Relaxed structures from a DFT study of the fcc Cu(111) / 12 F atoms per nm² / fcc Cu(111) junction

They can include metastable forms and reference structures, such as a clean host or a free molecule. Learned potentials proposed many of the starting structures, and made any amorphous part.

One of the parted halves (Cu60F3), relaxed in r2SCAN with the first 24 atoms held:
63
Lattice="8.7591 0 0 -4.3796 7.5856 0 0 0 34" pbc="T T F"
Cu -0.004 0.013 24.462
Cu 4.375 0.013 24.462
Cu 2.185 1.278 24.462
Cu 6.565 1.278 24.462
Cu -0.004 2.542 24.462
Cu 4.375 2.542 24.462
Cu -2.194 3.806 24.462
Cu 2.185 3.806 24.462
Cu -0.004 5.071 24.462
Cu 4.375 5.071 24.462
Cu -2.194 6.335 24.462
Cu 2.185 6.335 24.462
Cu 2.915 0.013 26.527
Cu 7.295 0.013 26.527
Cu 0.726 1.278 26.527
Cu 5.105 1.278 26.527
Cu -1.464 2.542 26.527
Cu 2.915 2.542 26.527
Cu 0.726 3.806 26.527
Cu 5.105 3.806 26.527
Cu -1.464 5.071 26.527
Cu 2.915 5.071 26.527
Cu -3.654 6.335 26.527
Cu 0.725 6.335 26.527
F 2.882 2.542 16.866
F 3.636 6.302 16.902
F -0.742 6.369 16.901
Cu -0.005 0.073 18.279
Cu 4.416 0.056 18.294
Cu 2.151 1.269 18.3
Cu -0.054 2.543 18.349
Cu 4.413 2.542 18.271
Cu 2.15 3.815 18.3
Cu -0.005 5.012 18.279
Cu 4.416 5.026 18.294
Cu -2.225 6.329 18.316
Cu 2.155 6.34 18.318
Cu 6.565 1.305 18.364
Cu 6.565 3.779 18.363
Cu 2.902 0.021 20.334
Cu 0.72 1.258 20.328
Cu 5.077 1.275 20.331
Cu 0.72 3.826 20.328
Cu 5.077 3.809 20.332
Cu 2.903 5.063 20.334
Cu 0.723 6.34 20.324
Cu 5.103 6.33 20.323
Cu 7.288 0.003 20.365
Cu -1.467 2.542 20.398
Cu 2.904 2.542 20.352
Cu -1.47 5.081 20.364
Cu 1.449 0.007 22.41
Cu 5.826 0.016 22.408
Cu 3.635 1.278 22.409
Cu 8.024 1.272 22.411
Cu 1.441 2.542 22.39
Cu 5.82 2.542 22.398
Cu -0.735 3.812 22.41
Cu 3.635 3.806 22.41
Cu 1.449 5.077 22.41
Cu 5.826 5.068 22.408
Cu -0.735 6.342 22.396
Cu 3.645 6.328 22.396
